Relaxed structures from a DFT study of Al at the (10-11)[1-210] symmetric tilt grain boundary in hcp Ru

They can include metastable forms and reference structures, such as a clean host or a free molecule. Learned potentials proposed many of the starting structures, and made any amorphous part.

A periodic cell (AlRu139), relaxed in r2SCAN with the first 20 atoms held:
140
Lattice="6.7603 -4.8633 0 6.7603 4.8633 0 0 0 28.8611" pbc="T T T"
Ru 6.084 -2.667 0
Ru 8.788 -2.667 0
Ru 2.028 -0.428 0
Ru 4.732 -0.428 0
Ru 7.436 -0.428 0
Ru 10.14 -0.428 0
Ru 12.844 -0.428 0
Ru 4.732 2.196 0
Ru 7.436 2.196 0
Ru 10.14 2.196 0
Ru 7.436 -4.095 1.885
Ru 3.38 0.768 1.885
Ru 6.084 0.768 1.885
Ru 8.788 0.768 1.885
Ru 11.492 0.768 1.885
Ru 7.436 -4.095 26.977
Ru 3.38 0.768 26.977
Ru 6.084 0.768 26.977
Ru 8.788 0.768 26.977
Ru 11.492 0.768 26.977
Ru 4.73 -1.518 2.278
Ru 7.434 -1.517 2.28
Ru 10.139 -1.518 2.278
Ru 6.082 3.345 2.277
Ru 8.787 3.344 2.277
Ru 6.083 -3.009 3.975
Ru 8.788 -3.009 3.975
Ru 4.731 1.854 3.976
Ru 7.435 1.856 3.977
Ru 10.14 1.855 3.977
Ru 0.675 -0.39 4.3
Ru 3.378 -0.392 4.298
Ru 6.083 -0.392 4.297
Ru 8.786 -0.392 4.297
Ru 11.491 -0.392 4.298
Ru 4.73 -1.878 6.02
Ru 7.434 -1.88 6.019
Ru 10.14 -1.878 6.02
Ru 6.083 2.984 6.017
Ru 8.787 2.984 6.017
Ru 6.081 -4.122 6.362
Ru 2.026 0.741 6.362
Ru 4.73 0.743 6.367
Ru 7.433 0.742 6.366
Ru 10.137 0.743 6.366
Ru 3.378 -0.753 8.072
Ru 6.082 -0.753 8.067
Ru 8.787 -0.753 8.067
Ru 11.491 -0.752 8.072
Ru 7.435 4.114 8.068
Ru 4.729 -2.994 8.415
Ru 7.433 -2.996 8.42
Ru 3.377 1.869 8.415
Ru 6.082 1.867 8.412
Ru 8.785 1.867 8.412
Ru 2.023 0.384 10.138
Ru 4.73 0.377 10.132
Ru 7.433 0.381 10.135
Ru 10.137 0.377 10.132
Ru 12.843 0.384 10.138
Ru 3.367 -1.863 10.467
Ru 6.078 -1.864 10.454
Ru 8.788 -1.863 10.454
Ru 4.739 3 10.467
Ru 7.433 2.991 10.468
Ru 4.732 -3.362 12.15
Ru 3.375 1.501 12.15
Ru 7.434 -3.338 12.168
Ru 6.082 1.503 12.163
Ru 8.786 1.502 12.162
Ru 2.053 -0.788 12.521
Ru 4.725 -0.772 12.534
Ru 10.14 -0.772 12.535
Ru 6.051 4.076 12.519
Ru 7.432 -0.793 12.566
Ru 3.368 -2.196 14.431
Ru 6.115 -2.199 14.43
Ru 8.751 -2.199 14.43
Al 0.671 0.357 14.431
Ru 3.38 0.417 14.431
Ru 6.059 0.404 14.431
Ru 8.806 0.403 14.431
Ru 11.484 0.416 14.431
Ru 7.433 2.597 14.43
Ru 4.738 2.667 14.431
Ru 2.053 -0.788 16.341
Ru 4.725 -0.773 16.326
Ru 7.432 -0.793 16.295
Ru 10.139 -0.773 16.326
Ru 6.051 4.075 16.342
Ru 4.732 -3.361 16.712
Ru 7.434 -3.337 16.693
Ru 3.375 1.502 16.712
Ru 6.081 1.503 16.698
Ru 8.785 1.503 16.699
Ru 3.367 -1.863 18.394
Ru 6.078 -1.864 18.407
Ru 8.788 -1.863 18.407
Ru 4.739 3 18.395
Ru 7.433 2.992 18.393
Ru 2.023 0.383 18.724
Ru 4.73 0.377 18.729
Ru 7.433 0.381 18.726
Ru 10.137 0.377 18.729
Ru 12.843 0.383 18.724
Ru 4.729 -2.995 20.447
Ru 7.433 -2.997 20.441
Ru 3.377 1.868 20.447
Ru 6.081 1.866 20.449
Ru 8.785 1.866 20.449
Ru 3.378 -0.753 20.79
Ru 6.081 -0.753 20.794
Ru 8.787 -0.754 20.795
Ru 11.49 -0.753 20.789
Ru 7.434 4.113 20.794
Ru 6.082 -4.122 22.499
Ru 2.026 0.742 22.498
Ru 4.731 0.743 22.495
Ru 7.434 0.742 22.496
Ru 10.138 0.743 22.495
Ru 4.731 -1.878 22.842
Ru 7.435 -1.88 22.843
Ru 10.14 -1.878 22.841
Ru 6.083 2.984 22.845
Ru 8.786 2.984 22.845
Ru 0.675 -0.39 24.562
Ru 3.379 -0.391 24.565
Ru 6.083 -0.392 24.565
Ru 8.787 -0.392 24.565
Ru 11.491 -0.391 24.564
Ru 6.082 -3.009 24.886
Ru 8.788 -3.009 24.887
Ru 4.731 1.854 24.885
Ru 7.435 1.855 24.884
Ru 10.139 1.854 24.885
Ru 4.731 -1.519 26.584
Ru 7.435 -1.518 26.582
Ru 10.139 -1.519 26.583
Ru 6.082 3.344 26.585
Ru 8.787 3.343 26.585

A periodic cell (AlRu139), relaxed in r2SCAN with the first 20 atoms held:
140
Lattice="6.7603 -4.8633 0 6.7603 4.8633 0 0 0 28.8611" pbc="T T T"
Ru 6.084 -2.667 0
Ru 8.788 -2.667 0
Ru 2.028 -0.428 0
Ru 4.732 -0.428 0
Ru 7.436 -0.428 0
Ru 10.14 -0.428 0
Ru 12.844 -0.428 0
Ru 4.732 2.196 0
Ru 7.436 2.196 0
Ru 10.14 2.196 0
Ru 7.436 -4.095 1.885
Ru 3.38 0.768 1.885
Ru 6.084 0.768 1.885
Ru 8.788 0.768 1.885
Ru 11.492 0.768 1.885
Ru 7.436 -4.095 26.977
Ru 3.38 0.768 26.977
Ru 6.084 0.768 26.977
Ru 8.788 0.768 26.977
Ru 11.492 0.768 26.977
Ru 4.731 -1.518 2.276
Ru 7.434 -1.518 2.276
Ru 10.138 -1.518 2.276
Ru 6.083 3.345 2.276
Ru 8.787 3.345 2.276
Ru 6.083 -3.008 3.975
Ru 8.788 -3.009 3.972
Ru 4.731 1.855 3.972
Ru 7.436 1.855 3.972
Ru 10.139 1.855 3.972
Ru 0.674 -0.391 4.295
Ru 3.379 -0.392 4.294
Ru 6.083 -0.391 4.294
Ru 8.787 -0.392 4.294
Ru 11.492 -0.391 4.295
Ru 4.731 -1.88 6.012
Ru 7.435 -1.88 6.012
Ru 10.14 -1.879 6.014
Ru 6.083 2.984 6.015
Ru 8.786 2.984 6.013
Ru 6.082 -4.124 6.36
Ru 2.026 0.742 6.359
Ru 4.731 0.742 6.359
Ru 7.434 0.742 6.36
Ru 10.139 0.742 6.358
Ru 3.378 -0.75 8.06
Ru 6.083 -0.758 8.068
Ru 8.788 -0.75 8.06
Ru 11.488 -0.75 8.06
Ru 7.437 4.113 8.06
Ru 4.727 -2.992 8.407
Ru 7.436 -2.992 8.407
Ru 3.376 1.868 8.408
Ru 6.082 1.863 8.414
Ru 8.787 1.869 8.408
Ru 2.022 0.387 10.135
Ru 4.728 0.379 10.12
Ru 7.436 0.379 10.12
Ru 10.141 0.388 10.135
Ru 12.842 0.37 10.129
Ru 3.372 -1.864 10.446
Ru 6.081 -1.868 10.449
Ru 8.791 -1.865 10.446
Ru 4.726 2.993 10.449
Ru 7.437 2.993 10.449
Ru 4.729 -3.367 12.13
Ru 7.435 -3.366 12.131
Ru 6.082 1.493 12.143
Ru 3.374 1.514 12.161
Ru 8.79 1.514 12.16
Ru 2.025 -0.783 12.55
Ru 4.729 -0.755 12.511
Ru 7.433 -0.754 12.511
Ru 10.136 -0.783 12.549
Ru 6.081 4.082 12.536
Ru 3.353 -2.225 14.431
Al 6.081 -2.205 14.43
Ru 8.809 -2.225 14.431
Ru 0.65 0.404 14.431
Ru 3.386 0.39 14.43
Ru 6.081 0.435 14.431
Ru 8.775 0.391 14.431
Ru 11.511 0.404 14.431
Ru 4.704 2.646 14.431
Ru 7.458 2.647 14.431
Ru 2.025 -0.784 16.312
Ru 10.135 -0.783 16.311
Ru 6.08 4.082 16.325
Ru 4.728 -0.754 16.351
Ru 7.431 -0.755 16.351
Ru 4.729 -3.366 16.731
Ru 7.435 -3.365 16.731
Ru 3.374 1.515 16.7
Ru 6.082 1.493 16.718
Ru 8.789 1.514 16.701
Ru 3.371 -1.865 18.415
Ru 6.081 -1.868 18.413
Ru 8.791 -1.865 18.415
Ru 4.725 2.993 18.413
Ru 7.436 2.993 18.413
Ru 2.022 0.386 18.726
Ru 4.727 0.379 18.741
Ru 7.436 0.379 18.741
Ru 10.14 0.387 18.726
Ru 12.842 0.369 18.732
Ru 6.081 1.861 20.448
Ru 4.727 -2.993 20.455
Ru 7.435 -2.993 20.455
Ru 3.376 1.867 20.453
Ru 8.787 1.867 20.453
Ru 3.377 -0.751 20.802
Ru 6.082 -0.759 20.794
Ru 8.787 -0.751 20.802
Ru 11.488 -0.751 20.802
Ru 7.437 4.112 20.802
Ru 6.082 -4.123 22.501
Ru 2.026 0.743 22.503
Ru 4.731 0.743 22.502
Ru 7.434 0.743 22.502
Ru 10.139 0.742 22.503
Ru 4.731 -1.879 22.85
Ru 10.14 -1.878 22.848
Ru 6.083 2.985 22.847
Ru 8.786 2.985 22.848
Ru 7.435 -1.879 22.85
Ru 0.674 -0.391 24.567
Ru 3.379 -0.391 24.568
Ru 6.083 -0.392 24.567
Ru 8.787 -0.391 24.568
Ru 11.492 -0.391 24.567
Ru 6.083 -3.008 24.887
Ru 8.787 -3.009 24.889
Ru 4.731 1.855 24.889
Ru 7.435 1.855 24.889
Ru 10.14 1.854 24.89
Ru 4.731 -1.519 26.586
Ru 7.435 -1.519 26.586
Ru 10.138 -1.519 26.586
Ru 6.083 3.344 26.586
Ru 8.787 3.344 26.586

A periodic cell (AlRu139), relaxed in r2SCAN with the first 20 atoms held:
140
Lattice="6.7603 -4.8633 0 6.7603 4.8633 0 0 0 28.8611" pbc="T T T"
Ru 6.084 -2.667 0
Ru 8.788 -2.667 0
Ru 2.028 -0.428 0
Ru 4.732 -0.428 0
Ru 7.436 -0.428 0
Ru 10.14 -0.428 0
Ru 12.844 -0.428 0
Ru 4.732 2.196 0
Ru 7.436 2.196 0
Ru 10.14 2.196 0
Ru 7.436 -4.095 1.885
Ru 3.38 0.768 1.885
Ru 6.084 0.768 1.885
Ru 8.788 0.768 1.885
Ru 11.492 0.768 1.885
Ru 7.436 -4.095 26.977
Ru 3.38 0.768 26.977
Ru 6.084 0.768 26.977
Ru 8.788 0.768 26.977
Ru 11.492 0.768 26.977
Ru 4.73 -1.518 2.277
Ru 7.435 -1.519 2.278
Ru 10.138 -1.517 2.277
Ru 6.083 3.346 2.277
Ru 8.786 3.345 2.277
Ru 6.084 -3.009 3.972
Ru 8.787 -3.009 3.973
Ru 4.733 1.855 3.976
Ru 7.435 1.855 3.977
Ru 10.138 1.855 3.976
Ru 0.675 -0.393 4.295
Ru 3.379 -0.39 4.296
Ru 6.083 -0.392 4.298
Ru 8.787 -0.392 4.298
Ru 11.491 -0.39 4.296
Ru 4.729 -1.878 6.014
Ru 7.435 -1.884 6.023
Ru 10.141 -1.878 6.015
Ru 6.081 2.986 6.012
Ru 8.788 2.986 6.013
Ru 6.08 -4.118 6.36
Ru 2.027 0.746 6.36
Ru 4.728 0.741 6.361
Ru 7.433 0.736 6.366
Ru 10.139 0.741 6.361
Ru 3.372 -0.744 8.08
Ru 6.083 -0.748 8.056
Ru 8.786 -0.748 8.056
Ru 11.496 -0.743 8.079
Ru 7.434 4.102 8.073
Ru 4.73 -2.992 8.409
Ru 7.433 -2.995 8.418
Ru 3.376 1.871 8.41
Ru 6.081 1.865 8.413
Ru 8.785 1.865 8.413
Ru 2.025 0.364 10.113
Ru 4.72 0.386 10.13
Ru 7.433 0.36 10.138
Ru 10.148 0.386 10.13
Ru 12.841 0.363 10.112
Ru 6.076 -1.85 10.439
Ru 8.79 -1.848 10.438
Ru 3.375 -1.877 10.461
Ru 4.73 2.986 10.461
Ru 7.433 2.994 10.456
Ru 4.716 -3.353 12.171
Al 7.433 -3.329 12.157
Ru 3.39 1.51 12.171
Ru 6.068 1.494 12.152
Ru 8.798 1.495 12.152
Ru 4.734 -0.785 12.544
Ru 10.13 -0.785 12.544
Ru 7.432 -0.728 12.525
Ru 2.03 -0.819 12.551
Ru 6.074 4.045 12.552
Ru 3.386 -2.221 14.44
Ru 0.672 0.407 14.422
Ru 3.373 0.401 14.427
Ru 6.08 0.409 14.436
Ru 8.784 0.408 14.436
Ru 11.492 0.402 14.427
Ru 4.718 2.643 14.439
Ru 7.432 2.661 14.383
Ru 6.065 -2.205 14.473
Ru 8.8 -2.205 14.473
Ru 2.015 -0.767 16.321
Ru 4.727 -0.788 16.313
Ru 7.432 -0.777 16.321
Ru 10.138 -0.787 16.313
Ru 6.089 4.097 16.321
Ru 4.729 -3.365 16.705
Ru 7.433 -3.35 16.706
Ru 3.378 1.498 16.705
Ru 6.081 1.513 16.713
Ru 8.786 1.513 16.713
Ru 3.378 -1.867 18.404
Ru 6.079 -1.868 18.409
Ru 8.787 -1.868 18.409
Ru 4.728 2.997 18.405
Ru 7.433 2.995 18.409
Ru 2.024 0.377 18.733
Ru 4.731 0.38 18.725
Ru 7.433 0.376 18.729
Ru 10.134 0.38 18.725
Ru 12.843 0.377 18.733
Ru 4.729 -2.998 20.448
Ru 3.377 1.865 20.448
Ru 6.081 1.867 20.449
Ru 8.785 1.867 20.449
Ru 7.433 -2.996 20.45
Ru 3.378 -0.754 20.794
Ru 6.081 -0.752 20.797
Ru 8.787 -0.753 20.797
Ru 11.49 -0.754 20.794
Ru 7.434 4.108 20.795
Ru 6.082 -4.121 22.499
Ru 2.026 0.743 22.499
Ru 4.73 0.741 22.499
Ru 7.434 0.742 22.499
Ru 10.138 0.741 22.499
Ru 4.731 -1.879 22.846
Ru 7.435 -1.879 22.846
Ru 10.139 -1.879 22.846
Ru 6.083 2.985 22.846
Ru 8.788 2.985 22.845
Ru 0.675 -0.391 24.566
Ru 3.379 -0.392 24.566
Ru 6.083 -0.391 24.565
Ru 8.787 -0.391 24.565
Ru 11.491 -0.391 24.566
Ru 6.083 -3.009 24.886
Ru 8.788 -3.009 24.886
Ru 4.731 1.855 24.887
Ru 7.435 1.855 24.887
Ru 10.139 1.855 24.887
Ru 4.73 -1.519 26.584
Ru 7.435 -1.519 26.584
Ru 10.139 -1.519 26.585
Ru 6.083 3.345 26.584
Ru 8.787 3.345 26.585

A periodic cell (AlRu139), relaxed in r2SCAN with the first 20 atoms held:
140
Lattice="6.7603 -4.8633 0 6.7603 4.8633 0 0 0 28.8611" pbc="T T T"
Ru 6.084 -2.667 0
Ru 8.788 -2.667 0
Ru 2.028 -0.428 0
Ru 4.732 -0.428 0
Ru 7.436 -0.428 0
Ru 10.14 -0.428 0
Ru 12.844 -0.428 0
Ru 4.732 2.196 0
Ru 7.436 2.196 0
Ru 10.14 2.196 0
Ru 7.436 -4.095 1.885
Ru 3.38 0.768 1.885
Ru 6.084 0.768 1.885
Ru 8.788 0.768 1.885
Ru 11.492 0.768 1.885
Ru 7.436 -4.095 26.977
Ru 3.38 0.768 26.977
Ru 6.084 0.768 26.977
Ru 8.788 0.768 26.977
Ru 11.492 0.768 26.977
Ru 4.73 -1.517 2.277
Ru 7.435 -1.517 2.28
Ru 10.139 -1.517 2.278
Ru 6.082 3.346 2.277
Ru 8.787 3.346 2.277
Ru 6.083 -3.006 3.974
Ru 8.789 -3.007 3.975
Ru 4.732 1.857 3.977
Ru 7.436 1.857 3.977
Ru 10.139 1.857 3.977
Ru 0.675 -0.387 4.298
Ru 3.379 -0.389 4.297
Ru 6.083 -0.39 4.296
Ru 8.787 -0.39 4.296
Ru 11.491 -0.388 4.297
Ru 4.731 -1.878 6.019
Ru 7.435 -1.875 6.017
Ru 10.14 -1.878 6.019
Ru 6.081 2.987 6.015
Ru 8.789 2.987 6.015
Ru 6.084 -4.118 6.36
Ru 2.025 0.745 6.361
Ru 4.728 0.744 6.363
Ru 7.434 0.741 6.369
Ru 10.14 0.744 6.363
Ru 3.378 -0.754 8.069
Ru 11.492 -0.754 8.069
Ru 6.081 -0.747 8.065
Ru 8.789 -0.747 8.065
Ru 7.434 4.111 8.069
Ru 4.736 -2.988 8.42
Ru 7.434 -3 8.421
Ru 3.371 1.875 8.42
Ru 6.08 1.874 8.407
Ru 8.787 1.874 8.407
Ru 2.024 0.38 10.133
Ru 4.732 0.382 10.138
Ru 7.434 0.404 10.13
Ru 10.135 0.381 10.138
Ru 12.844 0.38 10.133
Ru 6.065 -1.869 10.45
Ru 8.802 -1.868 10.45
Ru 3.384 -1.862 10.452
Ru 4.723 3.002 10.452
Ru 7.434 2.987 10.467
Ru 6.08 1.518 12.143
Ru 8.789 1.517 12.143
Ru 4.732 -3.359 12.153
Ru 7.434 -3.409 12.173
Ru 3.375 1.505 12.153
Ru 2.044 -0.787 12.548
Ru 4.706 -0.793 12.54
Al 7.433 -0.849 12.521
Ru 10.159 -0.794 12.54
Ru 6.061 4.076 12.548
Ru 3.377 -2.212 14.437
Ru 0.672 0.402 14.44
Ru 3.385 0.4 14.431
Ru 6.109 0.407 14.417
Ru 8.756 0.407 14.418
Ru 11.479 0.401 14.431
Ru 7.433 2.648 14.448
Ru 4.729 2.651 14.435
Ru 6.081 -2.244 14.483
Ru 8.785 -2.244 14.483
Ru 2.027 -0.781 16.321
Ru 4.731 -0.771 16.317
Ru 7.431 -0.796 16.31
Ru 10.133 -0.771 16.317
Ru 6.077 4.082 16.321
Ru 4.732 -3.351 16.697
Ru 7.434 -3.363 16.709
Ru 3.374 1.513 16.696
Ru 6.083 1.503 16.703
Ru 8.784 1.503 16.703
Ru 3.379 -1.87 18.406
Ru 6.079 -1.868 18.411
Ru 8.786 -1.868 18.411
Ru 4.726 2.993 18.406
Ru 7.433 2.982 18.397
Ru 2.026 0.374 18.733
Ru 4.728 0.376 18.729
Ru 7.433 0.375 18.723
Ru 10.138 0.376 18.729
Ru 12.84 0.374 18.733
Ru 4.729 -2.998 20.447
Ru 7.433 -3 20.449
Ru 3.376 1.865 20.447
Ru 6.08 1.863 20.447
Ru 8.786 1.863 20.447
Ru 3.377 -0.756 20.793
Ru 6.082 -0.755 20.796
Ru 8.785 -0.756 20.796
Ru 11.491 -0.756 20.793
Ru 7.434 4.107 20.79
Ru 6.082 -4.123 22.498
Ru 2.025 0.74 22.498
Ru 4.73 0.74 22.499
Ru 7.434 0.74 22.498
Ru 10.138 0.74 22.499
Ru 4.731 -1.881 22.845
Ru 7.435 -1.88 22.844
Ru 10.139 -1.881 22.845
Ru 6.083 2.983 22.845
Ru 8.787 2.983 22.845
Ru 0.675 -0.392 24.565
Ru 3.379 -0.392 24.565
Ru 6.083 -0.392 24.565
Ru 8.787 -0.392 24.565
Ru 11.491 -0.392 24.565
Ru 6.083 -3.01 24.887
Ru 8.787 -3.01 24.887
Ru 4.731 1.854 24.886
Ru 7.435 1.854 24.886
Ru 10.139 1.854 24.886
Ru 4.73 -1.519 26.584
Ru 7.434 -1.519 26.584
Ru 10.139 -1.519 26.584
Ru 6.083 3.344 26.584
Ru 8.786 3.344 26.584

A slab (AlRu139), relaxed in r2SCAN with the first 20 atoms held:
140
Lattice="6.7603 -4.8633 0 6.7603 4.8633 0 0 0 39.89" pbc="T T F"
Ru 7.432 -4.081 17.035
Ru 3.376 0.782 17.035
Ru 6.08 0.782 17.035
Ru 8.784 0.782 17.035
Ru 11.488 0.782 17.035
Ru 6.08 -2.662 18.92
Ru 8.784 -2.662 18.92
Ru 2.024 -0.418 18.92
Ru 4.728 -0.418 18.92
Ru 7.432 -0.418 18.92
Ru 10.136 -0.418 18.92
Ru 12.84 -0.418 18.92
Ru 4.728 2.201 18.92
Ru 7.432 2.201 18.92
Ru 10.136 2.201 18.92
Ru 7.432 -4.086 20.806
Ru 3.376 0.777 20.806
Ru 6.08 0.777 20.806
Ru 8.784 0.777 20.806
Ru 11.488 0.777 20.806
Ru 2.021 -0.718 6.505
Ru 4.725 -0.718 6.505
Ru 7.429 -0.718 6.505
Ru 10.133 -0.718 6.505
Ru 6.077 4.145 6.505
Ru 4.724 -3.376 6.785
Ru 7.428 -3.376 6.785
Ru 3.372 1.488 6.785
Ru 6.076 1.487 6.785
Ru 8.78 1.487 6.785
Ru 3.372 -1.841 8.441
Ru 6.076 -1.841 8.441
Ru 8.78 -1.841 8.441
Ru 4.724 3.022 8.441
Ru 7.428 3.022 8.441
Ru 2.019 0.396 8.766
Ru 4.723 0.396 8.766
Ru 7.427 0.396 8.766
Ru 10.131 0.396 8.766
Ru 12.836 0.396 8.766
Ru 4.725 -2.985 10.516
Ru 7.429 -2.985 10.516
Ru 3.372 1.878 10.516
Ru 6.076 1.878 10.516
Ru 8.781 1.878 10.516
Ru 3.373 -0.741 10.855
Ru 6.078 -0.741 10.855
Ru 8.782 -0.741 10.855
Ru 11.486 -0.741 10.855
Ru 7.43 4.122 10.855
Ru 6.078 -4.109 12.554
Ru 2.022 0.754 12.554
Ru 4.726 0.755 12.554
Ru 7.43 0.755 12.554
Ru 10.134 0.755 12.554
Ru 4.726 -1.865 12.905
Ru 7.43 -1.865 12.905
Ru 10.134 -1.865 12.905
Ru 6.078 2.998 12.905
Ru 8.782 2.998 12.905
Ru 0.67 -0.38 14.626
Ru 3.374 -0.38 14.626
Ru 6.078 -0.38 14.626
Ru 8.782 -0.38 14.626
Ru 11.487 -0.38 14.627
Ru 6.079 -2.997 14.942
Ru 8.783 -2.997 14.942
Ru 4.727 1.867 14.942
Ru 7.431 1.867 14.942
Ru 10.135 1.867 14.942
Ru 4.727 -1.507 16.642
Ru 7.431 -1.507 16.642
Ru 10.135 -1.507 16.642
Ru 6.079 3.356 16.642
Ru 8.783 3.356 16.642
Ru 4.727 -1.509 21.198
Ru 7.432 -1.508 21.199
Ru 10.136 -1.509 21.198
Ru 6.079 3.353 21.196
Ru 8.784 3.353 21.196
Ru 6.08 -3 22.895
Ru 8.785 -3 22.895
Ru 4.728 1.863 22.896
Ru 7.432 1.864 22.897
Ru 10.136 1.863 22.896
Ru 0.671 -0.381 23.219
Ru 3.376 -0.384 23.218
Ru 6.08 -0.383 23.216
Ru 8.783 -0.382 23.217
Ru 11.487 -0.384 23.217
Ru 4.728 -1.87 24.939
Ru 7.431 -1.87 24.938
Ru 10.135 -1.87 24.938
Ru 6.079 2.993 24.937
Ru 8.783 2.993 24.937
Ru 6.079 -4.115 25.28
Ru 2.023 0.748 25.281
Ru 4.728 0.751 25.285
Ru 7.431 0.752 25.283
Ru 10.134 0.751 25.284
Ru 3.376 -0.744 26.991
Ru 6.077 -0.742 26.989
Ru 8.785 -0.742 26.989
Ru 11.486 -0.744 26.991
Ru 7.431 4.122 26.989
Ru 4.725 -2.989 27.335
Ru 7.431 -2.989 27.338
Ru 3.377 1.875 27.335
Ru 6.079 1.876 27.331
Ru 8.782 1.877 27.331
Ru 2.026 0.385 29.034
Ru 4.728 0.376 29.039
Ru 7.431 0.384 29.04
Ru 10.135 0.376 29.039
Ru 12.836 0.385 29.033
Ru 3.368 -1.861 29.391
Ru 6.078 -1.86 29.374
Ru 8.783 -1.86 29.374
Ru 4.733 3.003 29.391
Ru 7.431 3.001 29.391
Ru 4.737 -3.349 31.128
Ru 7.431 -3.327 31.084
Ru 3.362 1.514 31.127
Ru 6.079 1.506 31.131
Ru 8.782 1.505 31.13
Ru 2.036 -0.735 31.421
Ru 6.065 4.128 31.421
Ru 4.722 -0.729 31.461
Ru 7.431 -0.735 31.454
Ru 10.139 -0.729 31.461
Ru 6.085 -2.269 33.107
Ru 8.776 -2.271 33.109
Ru 3.37 -2.249 33.109
Ru 4.731 2.614 33.109
Ru 7.432 2.567 33.133
Ru 3.379 0.393 33.4
Ru 6.062 0.396 33.382
Ru 8.8 0.394 33.381
Ru 11.483 0.393 33.4
Al 0.671 0.327 33.517

A slab (AlRu139), relaxed in r2SCAN with the first 20 atoms held:
140
Lattice="6.7603 -4.8633 0 6.7603 4.8633 0 0 0 39.89" pbc="T T F"
Ru 7.432 -4.081 17.035
Ru 3.376 0.782 17.035
Ru 6.08 0.782 17.035
Ru 8.784 0.782 17.035
Ru 11.488 0.782 17.035
Ru 6.08 -2.662 18.92
Ru 8.784 -2.662 18.92
Ru 2.024 -0.418 18.92
Ru 4.728 -0.418 18.92
Ru 7.432 -0.418 18.92
Ru 10.136 -0.418 18.92
Ru 12.84 -0.418 18.92
Ru 4.728 2.201 18.92
Ru 7.432 2.201 18.92
Ru 10.136 2.201 18.92
Ru 7.432 -4.086 20.806
Ru 3.376 0.777 20.806
Ru 6.08 0.777 20.806
Ru 8.784 0.777 20.806
Ru 11.488 0.777 20.806
Ru 2.024 -0.717 6.501
Ru 4.728 -0.717 6.501
Ru 7.432 -0.717 6.501
Ru 10.136 -0.717 6.501
Ru 6.08 4.146 6.501
Ru 4.727 -3.374 6.781
Ru 7.431 -3.374 6.781
Ru 3.375 1.489 6.781
Ru 6.079 1.489 6.781
Ru 8.783 1.489 6.781
Ru 3.374 -1.839 8.438
Ru 6.079 -1.839 8.438
Ru 8.783 -1.839 8.438
Ru 4.726 3.024 8.438
Ru 7.431 3.024 8.438
Ru 2.022 0.398 8.763
Ru 4.726 0.398 8.763
Ru 7.43 0.398 8.763
Ru 10.134 0.398 8.763
Ru 12.838 0.398 8.763
Ru 4.727 -2.984 10.514
Ru 7.431 -2.984 10.514
Ru 3.375 1.879 10.514
Ru 6.079 1.879 10.514
Ru 8.783 1.879 10.514
Ru 3.375 -0.74 10.853
Ru 6.08 -0.74 10.853
Ru 8.784 -0.74 10.853
Ru 11.488 -0.74 10.853
Ru 7.432 4.123 10.853
Ru 6.08 -4.108 12.552
Ru 2.023 0.755 12.552
Ru 4.727 0.755 12.552
Ru 7.432 0.755 12.552
Ru 10.136 0.755 12.552
Ru 4.727 -1.864 12.903
Ru 7.431 -1.864 12.903
Ru 10.136 -1.864 12.903
Ru 6.079 2.999 12.903
Ru 8.783 2.999 12.903
Ru 0.671 -0.38 14.625
Ru 3.375 -0.38 14.625
Ru 6.08 -0.38 14.625
Ru 8.784 -0.38 14.625
Ru 11.488 -0.38 14.625
Ru 6.08 -2.996 14.941
Ru 8.784 -2.996 14.941
Ru 4.728 1.867 14.941
Ru 7.432 1.867 14.941
Ru 10.136 1.867 14.941
Ru 4.727 -1.507 16.642
Ru 7.432 -1.507 16.642
Ru 10.136 -1.507 16.641
Ru 6.079 3.356 16.641
Ru 8.784 3.356 16.641
Ru 4.728 -1.508 21.198
Ru 7.431 -1.508 21.198
Ru 10.136 -1.509 21.198
Ru 6.079 3.354 21.198
Ru 8.783 3.354 21.198
Ru 6.08 -2.998 22.899
Ru 8.784 -2.999 22.896
Ru 4.728 1.864 22.897
Ru 7.432 1.864 22.897
Ru 10.136 1.864 22.897
Ru 0.671 -0.382 23.218
Ru 3.375 -0.383 23.218
Ru 6.08 -0.382 23.218
Ru 8.784 -0.383 23.218
Ru 11.488 -0.382 23.218
Ru 4.728 -1.87 24.938
Ru 7.431 -1.87 24.938
Ru 10.137 -1.868 24.939
Ru 6.079 2.995 24.941
Ru 8.782 2.995 24.939
Ru 6.079 -4.114 25.285
Ru 2.023 0.752 25.284
Ru 4.726 0.751 25.286
Ru 7.432 0.751 25.285
Ru 10.135 0.752 25.284
Ru 3.374 -0.741 26.993
Ru 6.079 -0.745 27
Ru 8.785 -0.741 26.993
Ru 11.484 -0.741 26.987
Ru 7.435 4.122 26.988
Ru 4.725 -2.983 27.334
Ru 7.433 -2.983 27.334
Ru 3.374 1.875 27.335
Ru 6.079 1.874 27.337
Ru 8.784 1.875 27.336
Ru 4.727 0.381 29.034
Ru 7.431 0.381 29.033
Ru 12.839 0.376 29.036
Ru 2.018 0.393 29.054
Ru 10.14 0.393 29.053
Ru 3.374 -1.857 29.386
Ru 6.079 -1.865 29.384
Ru 8.784 -1.858 29.387
Ru 4.726 2.997 29.381
Ru 7.431 2.996 29.381
Ru 4.739 -3.36 31.095
Ru 7.417 -3.36 31.096
Ru 3.365 1.524 31.134
Ru 6.078 1.505 31.129
Ru 8.793 1.524 31.134
Ru 4.727 -0.703 31.442
Ru 7.429 -0.703 31.44
Ru 6.078 4.133 31.426
Ru 2.022 -0.727 31.464
Ru 10.134 -0.727 31.464
Ru 3.374 -2.275 33.123
Ru 8.782 -2.276 33.123
Ru 4.706 2.611 33.115
Ru 7.451 2.609 33.115
Al 6.078 -2.195 33.237
Ru 0.596 0.377 33.408
Ru 3.37 0.401 33.394
Ru 6.079 0.445 33.398
Ru 8.787 0.402 33.394
Ru 11.561 0.377 33.407
